Relaxed structures from a DFT study of a Si dangling bond (backed by two Si and one Ge, a centre of the Pb family) near the interface of SiO2 on Si0.5Ge0.5(001) strained to Si

They can include metastable forms and reference structures, such as a clean host or a free molecule. Learned potentials proposed many of the starting structures, and made any amorphous part.

A reaction's end (Ge44H7O69Si89, net moment 1 μB), relaxed in r2SCAN:
209
Lattice="10.8886 0 0 0 10.8886 0 0.5626 0.159 30.5215" pbc="T T T"
O 2.864 8.153 0.134
O 8.379 2.662 0.251
Si 4.393 4.141 0.631
Si 1.691 7.079 0.585
Si 3.936 9.314 0.624
Si 1.316 1.233 0.706
Si 9.137 9.096 0.744
Si 7.283 1.537 0.76
Si 9.448 3.777 0.838
Si 7.5 7.342 0.757
Si 2.798 5.389 1.868
Ge 5.621 8.224 1.94
Ge 5.72 2.794 2.046
Si 8.313 5.49 1.993
Ge 0.139 8.226 1.961
Si 2.812 10.872 2
Si 8.28 10.815 2.114
Ge 0.108 2.629 2.174
Ge 4.206 6.758 3.303
Ge 4.219 1.382 3.356
Si 1.534 4.078 3.395
Ge 9.714 6.785 3.426
Si 1.491 9.547 3.427
Si 7.022 4.154 3.47
Si 6.88 9.547 3.481
Ge 9.622 1.258 3.555
Si 2.878 8.17 4.739
Si 2.891 2.76 4.787
Ge 0.173 5.392 4.85
Ge 5.558 5.429 4.829
Si 8.308 8.187 4.791
Si 8.324 2.759 4.852
Ge 0.148 10.804 4.927
Ge 5.534 10.893 4.867
Ge 1.553 1.377 6.222
Ge 6.966 1.39 6.245
Si 4.198 4.079 6.235
Ge 1.572 6.812 6.212
Ge 6.977 6.819 6.22
Si 4.159 9.504 6.214
Si 9.667 4.061 6.255
Si 9.614 9.48 6.27
Si 2.873 5.418 7.64
Si 8.305 5.404 7.616
Ge 0.153 8.165 7.64
Ge 5.582 8.21 7.631
Si 2.846 10.848 7.623
Si 8.294 10.862 7.642
Ge 0.165 2.738 7.663
Ge 5.589 2.769 7.655
Ge 4.188 1.351 9.012
Ge 9.654 6.761 9.029
Si 1.517 9.524 9.043
Ge 9.64 1.345 9.063
Si 1.552 4.077 9.052
Si 6.99 4.092 9.057
Ge 4.209 6.805 9.057
Si 6.954 9.545 9.051
Si 2.894 2.738 10.441
Si 2.86 8.206 10.449
Si 8.306 8.167 10.392
Ge 5.56 10.889 10.448
Si 8.312 2.753 10.469
Ge 5.609 5.417 10.469
Ge 11.038 5.379 10.452
Ge 11.035 10.841 10.473
Ge 1.546 6.774 11.842
Si 9.61 9.476 11.811
Ge 1.568 1.357 11.854
Ge 6.926 1.401 11.874
Si 4.23 4.064 11.86
Si 9.668 4.065 11.884
Ge 7.012 6.814 11.867
Si 4.175 9.57 11.854
Si 2.917 5.403 13.245
Ge 10.967 8.112 13.209
Ge 5.591 8.246 13.2
Si 8.241 10.805 13.167
Ge 11.078 2.729 13.265
Si 8.346 5.415 13.287
Si 2.872 10.886 13.323
Ge 5.57 2.793 13.37
Ge 9.621 1.245 14.507
Ge 4.276 6.839 14.614
Si 1.468 9.437 14.554
Si 1.599 4.077 14.656
Si 7.025 4.147 14.744
Si 6.93 9.542 14.657
Ge 4.18 1.397 14.82
Ge 9.648 6.776 14.762
Si 10.949 10.711 15.867
Si 8.384 2.656 15.964
Si 2.818 8.165 15.969
Ge 11.137 5.386 16.099
Ge 5.82 5.712 16.123
Si 8.265 8.236 16.079
Si 3.031 2.992 16.221
Ge 5.63 10.889 16.172
O 1.105 0.85 16.603
Si 10.094 3.596 17.244
Si 4.009 9.593 17.321
Si 7.324 1.166 17.42
Si 4.239 4.601 17.361
Si 1.84 6.584 17.403
Si 9.441 9.749 17.364
Si 0.819 1.984 17.726
O 2.31 2.644 17.713
Ge 6.946 7.187 17.778
O 3.074 5.631 17.918
O 8.421 10.929 17.914
O 5.024 3.972 18.64
H 9.665 3.984 18.601
O 6.82 2.007 18.726
O 1.125 7.209 18.729
O 10.005 8.958 18.689
Si 5.338 8.579 18.896
O 11.227 1.205 19.061
Si 6.333 3.401 19.39
O 7.557 4.475 19.428
Si 10.646 7.673 19.45
O 9.609 6.414 19.471
Si 8.026 6.027 19.659
O 5.95 9.862 19.742
O 4.774 7.54 20.044
H 2.645 9.193 20.019
H 2.694 9.876 20.307
Si 10.911 1.267 20.643
O 5.857 3.1 20.89
O 11.044 8.16 20.941
O 9.318 1.211 20.99
O 0.66 2.643 21.166
O 7.764 6.329 21.248
Si 5.643 10.423 21.237
O 4.629 0.791 21.296
O 0.673 10.82 21.303
O 3.258 2.986 21.508
Si 4.712 2.349 21.742
Si 4.586 7.679 21.654
O 1.601 4.994 21.899
Si 10.913 9.457 21.9
O 7.028 10.946 21.857
O 3.06 7.286 22.012
Si 8.589 0.279 22.113
Si 1.783 3.374 22.06
O 4.971 9.201 22.074
O 9.326 9.725 22.122
O 5.537 6.668 22.474
Si 7.033 6.107 22.683
Si 2.344 6.089 22.83
O 7.005 4.546 23.138
O 5.205 2.536 23.277
O 0.757 9.172 23.302
O 8.76 0.975 23.555
O 1.519 2.848 23.563
O 3.482 5.249 23.619
O 1.355 6.704 23.941
O 7.723 6.958 23.877
Si 6.214 3.501 24.104
H 1.984 3.245 24.307
Si 0.668 8.066 24.471
O 10.031 7.73 24.793
Si 8.104 1.208 25.005
O 7.212 2.558 24.954
O 5.357 4.373 25.168
Si 3.931 5.12 25.155
Si 8.587 7.207 25.222
O 7.205 10.797 25.417
O 2.764 4.198 25.813
O 4.044 6.575 25.835
O 1.376 8.625 25.793
O 9.33 1.437 26.033
O 8.72 5.801 26.032
O 7.956 8.356 26.184
O 5.44 8.835 26.203
Si 6.888 9.554 26.418
H 2.836 10.609 26.375
O 0.777 2.677 26.664
Si 4.554 7.667 26.918
Si 2.158 9.442 26.947
Si 2.053 3.559 27.116
Si 10.173 2.231 27.152
O 9.38 3.608 27.503
Si 8.985 5.185 27.507
O 3.265 8.406 27.566
O 3.143 2.618 27.845
O 5.303 4.168 27.922
O 6.925 10.175 27.921
O 5.434 6.848 28.016
O 1.644 4.776 28.086
O 1.105 9.952 28.069
O 5.408 1.463 28.25
O 10.203 6.035 28.192
O 10.366 1.185 28.382
O 7.622 5.352 28.355
Si 4.593 2.831 28.523
Si 6.035 5.46 28.602
Si 6.174 0.236 28.995
Si 0.599 5.534 29.054
Si 11.028 10.761 29.083
O 9.913 9.742 29.686
O 1.418 6.727 29.778
H 7.761 7.274 29.848
O 5.106 10.22 29.816
O 7.262 0.914 29.972
O 4.444 3.13 30.11
O 10.925 4.469 30.12
H 2.445 2.283 30.217
O 5.753 5.395 30.204
O 0.952 0.322 30.402

A reaction's end (Ge44H7O69Si89, net moment 1 μB), relaxed in r2SCAN under constraints:
209
Lattice="10.8886 0 0 0 10.8886 0 0.5626 0.159 30.5215" pbc="T T T"
O 2.863 8.155 0.134
O 8.376 2.665 0.25
Si 4.4 4.142 0.629
Si 1.691 7.08 0.585
Si 3.934 9.316 0.625
Si 1.319 1.236 0.706
Si 9.138 9.101 0.741
Si 7.282 1.539 0.762
Si 9.446 3.779 0.836
Si 7.5 7.346 0.754
Si 2.8 5.39 1.864
Ge 5.62 8.224 1.939
Ge 5.72 2.796 2.048
Si 8.311 5.492 1.992
Ge 0.137 8.227 1.96
Si 2.811 10.873 2.002
Si 8.278 10.816 2.114
Ge 0.104 2.629 2.172
Ge 4.204 6.76 3.302
Ge 4.217 1.384 3.358
Si 1.532 4.079 3.391
Ge 9.711 6.788 3.425
Si 1.488 9.549 3.427
Si 7.02 4.157 3.471
Si 6.877 9.549 3.481
Ge 9.619 1.261 3.556
Si 2.875 8.171 4.739
Si 2.886 2.762 4.787
Ge 0.17 5.392 4.848
Ge 5.554 5.431 4.829
Si 8.305 8.188 4.792
Si 8.32 2.761 4.853
Ge 0.144 10.805 4.927
Ge 5.53 10.894 4.868
Ge 1.547 1.379 6.222
Ge 6.961 1.391 6.245
Si 4.193 4.08 6.235
Ge 1.567 6.813 6.211
Ge 6.972 6.821 6.22
Si 4.153 9.506 6.215
Si 9.663 4.063 6.255
Si 9.609 9.481 6.27
Si 2.867 5.419 7.64
Si 8.299 5.404 7.616
Ge 0.147 8.165 7.639
Ge 5.575 8.21 7.63
Si 2.837 10.849 7.623
Si 8.287 10.863 7.642
Ge 0.158 2.74 7.663
Ge 5.583 2.769 7.655
Ge 4.179 1.352 9.012
Ge 9.647 6.762 9.028
Si 1.508 9.526 9.044
Ge 9.632 1.346 9.063
Si 1.545 4.079 9.052
Si 6.982 4.093 9.057
Ge 4.202 6.806 9.057
Si 6.946 9.546 9.051
Si 2.884 2.74 10.441
Si 2.852 8.207 10.448
Si 8.298 8.166 10.39
Ge 5.55 10.889 10.447
Si 8.302 2.753 10.47
Ge 5.601 5.416 10.47
Ge 11.03 5.379 10.453
Ge 11.022 10.841 10.474
Ge 1.537 6.78 11.842
Si 9.592 9.479 11.812
Ge 1.558 1.356 11.852
Ge 6.91 1.402 11.874
Si 4.218 4.066 11.861
Si 9.659 4.064 11.883
Ge 7.005 6.814 11.866
Si 4.167 9.569 11.856
Si 2.907 5.409 13.245
Ge 10.954 8.116 13.206
Ge 5.585 8.242 13.199
Si 8.216 10.802 13.17
Ge 11.066 2.725 13.263
Si 8.337 5.414 13.285
Si 2.861 10.886 13.321
Ge 5.554 2.792 13.372
Ge 9.602 1.242 14.5
Si 1.589 4.077 14.647
Ge 4.27 6.837 14.617
Si 1.455 9.44 14.553
Si 7.013 4.146 14.74
Si 6.913 9.538 14.671
Ge 4.165 1.393 14.826
Ge 9.639 6.779 14.758
Si 10.934 10.717 15.863
Si 8.365 2.652 15.958
Si 2.801 8.152 15.952
Ge 11.124 5.384 16.088
Ge 5.816 5.706 16.126
Si 8.264 8.235 16.08
Si 3.015 2.999 16.217
Ge 5.613 10.883 16.177
O 1.079 0.888 16.569
Si 10.065 3.609 17.234
Si 3.977 9.579 17.343
Si 7.311 1.162 17.422
Si 4.232 4.596 17.365
Si 1.829 6.575 17.39
Si 9.437 9.751 17.372
Si 0.787 2.005 17.708
O 2.274 2.673 17.703
Ge 6.946 7.186 17.779
O 3.068 5.632 17.911
O 8.407 10.924 17.915
H 3.046 10.532 18.02
H 9.637 3.999 18.589
O 6.812 2.008 18.727
O 5.011 3.967 18.651
O 1.117 7.212 18.708
O 9.996 8.959 18.7
Si 5.335 8.554 18.895
O 11.183 1.204 19.027
Si 6.327 3.401 19.394
O 7.547 4.479 19.426
Si 10.645 7.665 19.444
O 9.607 6.407 19.462
H 2.96 0.882 19.565
Si 8.022 6.029 19.654
O 5.916 9.857 19.736
O 4.765 7.521 20.045
Si 10.94 1.228 20.622
O 5.873 3.099 20.9
O 11.056 8.127 20.939
O 9.354 1.175 21.005
O 0.705 2.595 21.153
O 7.765 6.337 21.243
Si 5.657 10.396 21.248
O 0.724 10.767 21.234
O 4.679 0.784 21.357
O 3.288 2.975 21.536
Si 4.578 7.656 21.654
Si 4.744 2.348 21.772
O 7.071 10.864 21.845
O 1.604 4.962 21.904
Si 10.962 9.432 21.891
O 3.052 7.263 22.009
Si 8.619 0.249 22.127
Si 1.8 3.342 22.065
O 4.958 9.18 22.07
O 9.387 9.714 22.166
O 5.535 6.651 22.474
Si 7.042 6.113 22.682
Si 2.341 6.065 22.83
O 7.035 4.554 23.148
O 5.24 2.547 23.302
O 0.825 9.154 23.285
O 8.744 0.979 23.555
O 1.522 2.818 23.566
O 3.486 5.237 23.622
O 1.348 6.678 23.942
O 7.723 6.978 23.872
Si 6.243 3.52 24.124
H 1.982 3.219 24.311
Si 0.686 8.056 24.46
O 10.035 7.757 24.761
Si 8.109 1.216 25.013
O 7.237 2.58 24.981
O 5.379 4.401 25.174
Si 3.941 5.125 25.158
Si 8.599 7.226 25.209
O 7.201 10.811 25.428
O 2.783 4.194 25.82
O 4.039 6.584 25.83
O 1.383 8.604 25.793
O 9.347 1.429 26.032
O 8.741 5.819 26.018
O 7.97 8.37 26.178
O 5.45 8.834 26.203
Si 6.894 9.559 26.421
H 2.827 10.606 26.358
O 0.787 2.68 26.66
Si 4.557 7.671 26.916
Si 2.156 9.439 26.94
Si 10.182 2.235 27.148
Si 2.062 3.559 27.119
O 9.387 3.615 27.485
Si 8.992 5.193 27.492
O 3.272 8.416 27.566
O 3.145 2.614 27.853
O 5.307 4.163 27.92
O 6.929 10.171 27.927
O 5.431 6.845 28.013
O 1.648 4.776 28.087
O 1.1 9.953 28.057
O 5.412 1.46 28.247
O 10.208 6.039 28.187
O 7.625 5.357 28.334
O 10.374 1.195 28.384
Si 4.598 2.828 28.524
Si 6.04 5.458 28.594
Si 6.176 0.235 28.997
Si 0.601 5.535 29.052
Si 11.033 10.765 29.078
O 9.916 9.751 29.686
O 1.418 6.728 29.777
H 7.76 7.276 29.845
O 5.105 10.221 29.817
O 7.261 0.915 29.975
O 4.452 3.127 30.111
O 10.922 4.471 30.118
H 2.45 2.295 30.227
O 5.764 5.391 30.199
O 0.967 0.321 30.392

A reaction's end (Ge44H7O69Si89, net moment 1 μB), relaxed in r2SCAN:
209
Lattice="10.8886 0 0 0 10.8886 0 0.5626 0.159 30.5215" pbc="T T T"
O 2.863 8.157 0.133
O 8.377 2.668 0.249
Si 4.399 4.145 0.63
Si 1.69 7.083 0.584
Si 3.934 9.319 0.625
Si 1.319 1.238 0.706
Si 9.137 9.103 0.74
Si 7.282 1.543 0.762
Si 9.447 3.783 0.834
Si 7.5 7.348 0.753
Si 2.799 5.392 1.863
Ge 5.621 8.227 1.937
Ge 5.721 2.799 2.048
Si 8.312 5.495 1.99
Ge 0.137 8.23 1.958
Si 2.811 10.875 2.002
Si 8.279 10.819 2.113
Ge 0.105 2.633 2.17
Ge 4.205 6.761 3.3
Ge 4.218 1.386 3.357
Si 1.534 4.081 3.391
Ge 9.713 6.79 3.423
Si 1.489 9.55 3.426
Si 7.022 4.159 3.469
Si 6.879 9.55 3.479
Ge 9.621 1.263 3.553
Si 2.876 8.171 4.736
Si 2.888 2.763 4.785
Si 8.322 2.762 4.85
Ge 0.172 5.394 4.846
Ge 5.556 5.432 4.827
Si 8.306 8.19 4.79
Ge 0.145 10.807 4.925
Ge 5.533 10.895 4.866
Ge 1.55 1.379 6.22
Ge 6.964 1.392 6.243
Si 4.195 4.081 6.233
Ge 1.569 6.814 6.209
Ge 6.974 6.822 6.218
Si 4.156 9.505 6.211
Si 9.665 4.064 6.252
Si 9.611 9.482 6.268
Si 2.869 5.42 7.638
Si 8.301 5.405 7.613
Ge 0.15 8.166 7.636
Ge 5.577 8.211 7.628
Si 2.842 10.848 7.619
Si 8.29 10.864 7.64
Ge 0.16 2.74 7.66
Ge 5.585 2.77 7.653
Ge 4.184 1.349 9.008
Si 1.547 4.077 9.049
Ge 9.65 6.761 9.025
Si 1.513 9.525 9.04
Si 6.949 9.546 9.048
Ge 9.635 1.347 9.061
Si 6.986 4.093 9.054
Ge 4.205 6.806 9.055
Si 2.888 2.736 10.435
Ge 11.032 5.378 10.45
Si 2.855 8.206 10.447
Si 8.301 8.166 10.387
Ge 5.555 10.889 10.447
Si 8.306 2.753 10.468
Ge 5.605 5.416 10.466
Ge 11.029 10.841 10.469
Ge 1.54 6.775 11.839
Si 9.602 9.477 11.805
Ge 1.563 1.355 11.851
Ge 6.919 1.401 11.874
Si 4.224 4.06 11.851
Si 9.663 4.064 11.882
Ge 7.008 6.814 11.863
Si 4.17 9.569 11.854
Si 2.911 5.397 13.235
Ge 10.957 8.113 13.203
Ge 5.587 8.244 13.198
Si 8.235 10.803 13.164
Ge 11.072 2.726 13.263
Si 8.339 5.415 13.285
Si 2.865 10.885 13.321
Ge 5.559 2.791 13.368
Ge 9.616 1.241 14.506
Si 1.458 9.435 14.548
Si 1.594 4.077 14.649
Ge 4.274 6.825 14.603
Si 7.015 4.146 14.739
Si 6.924 9.543 14.657
Ge 4.168 1.396 14.822
Ge 9.639 6.78 14.757
Si 2.808 8.146 15.945
Si 10.943 10.708 15.87
Si 8.369 2.651 15.955
Ge 11.13 5.387 16.087
Ge 5.814 5.707 16.125
Si 8.258 8.237 16.081
Si 3.018 2.994 16.223
Ge 5.62 10.888 16.171
O 1.1 0.847 16.606
Si 10.076 3.603 17.225
Si 4.004 9.563 17.293
Si 7.314 1.165 17.422
Si 4.233 4.596 17.366
Si 1.834 6.578 17.392
Si 9.434 9.748 17.369
Si 0.794 1.993 17.714
O 2.283 2.658 17.709
Ge 6.935 7.192 17.779
O 3.067 5.628 17.916
O 8.408 10.925 17.915
H 9.653 3.99 18.584
O 6.815 2.011 18.727
O 5.016 3.971 18.652
O 1.118 7.214 18.709
O 9.996 8.961 18.698
Si 5.316 8.579 18.895
O 11.165 1.224 19.041
H 2.862 0.132 19.167
Si 6.331 3.404 19.395
O 7.552 4.481 19.426
Si 10.646 7.67 19.443
O 9.607 6.411 19.459
Si 8.024 6.033 19.654
O 5.913 9.868 19.742
H 2.906 0.402 19.86
O 4.739 7.542 20.036
Si 10.919 1.239 20.633
O 5.874 3.106 20.902
O 11.053 8.135 20.938
O 9.334 1.18 21.014
O 0.691 2.6 21.17
O 7.768 6.343 21.243
O 0.703 10.779 21.249
Si 5.65 10.403 21.256
O 4.681 0.796 21.372
O 3.28 2.974 21.523
Si 4.565 7.665 21.648
Si 4.741 2.361 21.774
O 1.6 4.963 21.912
Si 10.952 9.436 21.895
O 7.062 10.861 21.863
O 3.042 7.266 22.01
Si 8.61 0.248 22.137
Si 1.799 3.344 22.07
O 4.942 9.188 22.071
O 9.376 9.711 22.17
O 5.531 6.658 22.456
Si 7.036 6.123 22.678
Si 2.338 6.068 22.836
O 7.031 4.565 23.147
O 5.227 2.57 23.305
O 0.819 9.155 23.286
O 8.744 0.977 23.564
O 1.538 2.817 23.573
O 3.488 5.244 23.624
O 1.347 6.68 23.949
O 7.71 6.989 23.872
Si 6.24 3.534 24.126
H 2.002 3.22 24.315
Si 0.68 8.059 24.462
O 10.029 7.757 24.757
Si 8.104 1.222 25.018
O 7.233 2.587 24.977
O 5.383 4.417 25.18
Si 3.94 5.132 25.162
Si 8.591 7.232 25.207
O 7.192 10.821 25.433
O 2.785 4.195 25.82
O 4.031 6.592 25.834
O 1.373 8.608 25.797
O 9.339 1.436 26.039
O 8.733 5.826 26.018
O 7.967 8.379 26.176
O 5.446 8.839 26.206
Si 6.889 9.565 26.423
H 2.821 10.609 26.35
O 0.784 2.685 26.661
Si 4.551 7.678 26.919
Si 2.151 9.445 26.939
Si 2.06 3.564 27.119
Si 10.179 2.242 27.151
O 9.385 3.623 27.486
Si 8.988 5.2 27.491
O 3.267 8.425 27.568
O 3.141 2.619 27.855
O 5.303 4.168 27.921
O 6.927 10.174 27.93
O 5.425 6.85 28.016
O 1.645 4.784 28.083
O 1.098 9.963 28.057
O 5.409 1.464 28.247
O 10.204 6.046 28.186
O 7.621 5.364 28.333
O 10.372 1.204 28.389
Si 4.595 2.832 28.525
Si 6.036 5.463 28.595
Si 6.173 0.24 28.998
Si 0.598 5.541 29.05
Si 11.03 10.772 29.079
O 9.914 9.755 29.684
O 1.417 6.733 29.776
H 7.761 7.278 29.844
O 5.103 10.226 29.818
O 7.259 0.92 29.975
O 4.451 3.13 30.112
O 10.92 4.475 30.114
H 2.451 2.293 30.224
O 5.763 5.395 30.2
O 0.963 0.324 30.395

A reaction's end (Ge44H7O69Si89, net moment 1 μB), relaxed in r2SCAN:
209
Lattice="10.8886 0 0 0 10.8886 0 0.5626 0.159 30.5215" pbc="T T T"
O 2.866 8.154 0.134
O 8.381 2.663 0.247
Si 4.4 4.141 0.629
Si 1.696 7.079 0.586
Si 3.936 9.317 0.624
Si 1.318 1.235 0.705
Si 7.502 7.343 0.749
Si 9.141 9.097 0.736
Si 7.285 1.539 0.759
Si 9.451 3.775 0.837
Si 2.801 5.388 1.864
Ge 5.622 8.222 1.933
Ge 5.722 2.794 2.046
Si 8.313 5.49 1.987
Ge 0.139 8.225 1.957
Si 2.81 10.872 2
Si 8.281 10.814 2.108
Ge 0.105 2.625 2.175
Ge 4.206 6.759 3.299
Ge 4.219 1.382 3.353
Si 1.533 4.077 3.389
Ge 9.712 6.786 3.42
Si 1.488 9.546 3.425
Si 7.022 4.155 3.467
Si 6.88 9.547 3.473
Ge 9.618 1.256 3.555
Si 2.875 8.168 4.735
Si 2.888 2.76 4.78
Si 8.32 2.757 4.849
Ge 0.17 5.39 4.843
Ge 5.556 5.429 4.824
Si 8.305 8.186 4.785
Ge 0.144 10.802 4.924
Ge 5.533 10.889 4.861
Ge 1.549 1.378 6.215
Ge 6.961 1.386 6.24
Si 4.192 4.078 6.228
Si 9.663 4.06 6.249
Ge 1.567 6.809 6.206
Ge 6.973 6.82 6.213
Si 4.157 9.502 6.208
Si 9.609 9.478 6.264
Ge 5.579 2.765 7.646
Si 2.865 5.413 7.634
Si 8.297 5.403 7.609
Ge 0.146 8.163 7.632
Ge 5.573 8.203 7.627
Si 2.843 10.849 7.611
Si 8.287 10.858 7.637
Ge 0.159 2.737 7.657
Ge 4.177 1.352 9.008
Si 1.543 4.074 9.05
Si 6.978 4.09 9.043
Ge 9.647 6.758 9.021
Si 1.514 9.525 9.025
Si 6.944 9.542 9.044
Ge 9.634 1.344 9.055
Ge 4.2 6.795 9.052
Si 2.88 2.734 10.442
Ge 11.029 5.379 10.449
Si 2.848 8.204 10.433
Si 8.294 8.16 10.385
Ge 5.55 10.888 10.44
Si 8.3 2.755 10.453
Ge 5.592 5.399 10.466
Ge 11.035 10.839 10.457
Ge 1.536 6.782 11.835
Si 9.611 9.471 11.785
Si 4.163 9.561 11.837
Ge 1.56 1.347 11.857
Ge 6.918 1.402 11.857
Si 4.214 4.049 11.871
Si 9.651 4.063 11.87
Ge 7 6.799 11.854
Si 8.238 10.802 13.132
Si 2.907 5.418 13.243
Ge 10.946 8.111 13.205
Ge 5.582 8.248 13.185
Ge 11.052 2.723 13.252
Si 8.326 5.406 13.285
Si 2.863 10.862 13.32
Ge 5.555 2.762 13.38
Ge 9.596 1.236 14.494
Si 1.542 4.113 14.623
Ge 4.279 6.845 14.615
Si 1.449 9.427 14.556
Si 6.923 9.564 14.597
Si 7.003 4.133 14.738
Ge 4.13 1.388 14.822
Ge 9.602 6.797 14.757
Si 10.937 10.721 15.858
Si 8.321 2.61 15.95
Si 2.785 8.125 15.952
Ge 11.076 5.377 16.099
Ge 5.823 5.711 16.119
Si 8.218 8.286 16.069
Si 2.973 3.038 16.17
O 1.082 0.886 16.574
Ge 5.143 0.424 16.829
Si 10.013 3.584 17.226
Si 4.244 4.582 17.34
Si 1.823 6.536 17.389
Si 9.442 9.752 17.359
Si 7.316 1.167 17.513
Si 3.767 9.492 17.531
Si 0.771 2.015 17.699
O 2.231 2.732 17.66
H 4.446 1.439 17.792
Ge 6.933 7.21 17.771
O 3.08 5.613 17.909
O 8.412 10.911 17.93
H 2.679 10.117 18.339
O 5.065 3.93 18.589
H 9.581 3.984 18.577
O 1.126 7.179 18.713
O 10.026 8.954 18.669
O 7 2.067 18.843
Si 5.308 8.517 18.928
O 11.226 1.222 19.042
Si 6.363 3.438 19.415
Si 10.665 7.674 19.441
O 7.542 4.553 19.466
O 9.605 6.437 19.49
Si 8.016 6.096 19.678
O 5.902 9.843 19.731
O 4.837 7.473 20.112
Si 10.938 1.254 20.628
O 5.836 3.17 20.902
O 11.089 8.16 20.924
O 9.349 1.185 20.991
O 0.673 2.631 21.167
Si 5.644 10.42 21.23
O 4.676 0.82 21.294
O 7.741 6.411 21.263
O 0.727 10.801 21.253
O 3.259 2.98 21.54
Si 4.596 7.676 21.706
Si 4.726 2.373 21.754
O 7.061 10.883 21.826
O 1.599 4.99 21.907
Si 10.965 9.455 21.884
O 3.063 7.283 22.032
Si 8.613 0.254 22.107
Si 1.779 3.369 22.074
O 4.936 9.223 22.074
O 9.381 9.717 22.133
O 5.546 6.712 22.579
Si 7.052 6.149 22.713
Si 2.342 6.083 22.84
O 7.035 4.579 23.146
O 5.237 2.555 23.284
O 0.81 9.172 23.286
O 8.746 0.967 23.544
O 1.498 2.854 23.577
O 3.481 5.241 23.625
O 7.779 6.989 23.89
O 1.352 6.699 23.952
Si 6.243 3.527 24.107
H 1.973 3.243 24.318
Si 0.706 8.085 24.472
O 10.069 7.785 24.832
Si 8.111 1.215 25
O 7.239 2.579 24.955
O 5.38 4.397 25.168
Si 3.944 5.124 25.159
Si 8.628 7.238 25.241
O 7.206 10.812 25.426
O 2.788 4.191 25.821
O 4.043 6.58 25.839
O 1.444 8.652 25.772
O 9.347 1.438 26.018
O 8.755 5.823 26.037
O 7.978 8.375 26.202
O 5.457 8.832 26.196
Si 6.897 9.562 26.422
H 2.875 10.638 26.415
O 0.79 2.676 26.656
Si 4.568 7.67 26.917
Si 2.191 9.459 26.955
Si 10.185 2.231 27.141
Si 2.063 3.557 27.117
O 9.395 3.611 27.491
Si 8.998 5.187 27.506
O 3.291 8.419 27.578
O 3.143 2.613 27.856
O 5.302 4.168 27.92
O 6.925 10.177 27.927
O 5.448 6.847 28.012
O 1.646 4.776 28.082
O 1.112 9.949 28.062
O 5.412 1.465 28.246
O 10.207 6.036 28.209
O 7.628 5.342 28.343
O 10.374 1.185 28.372
Si 4.596 2.83 28.523
Si 6.043 5.456 28.596
Si 6.174 0.24 28.997
Si 0.608 5.53 29.059
Si 11.036 10.762 29.074
O 9.921 9.745 29.68
O 1.428 6.724 29.778
H 7.762 7.274 29.84
O 5.103 10.227 29.818
O 7.262 0.917 29.973
O 4.452 3.127 30.111
O 10.94 4.462 30.126
H 2.45 2.296 30.228
O 5.763 5.392 30.2
O 0.962 0.326 30.39
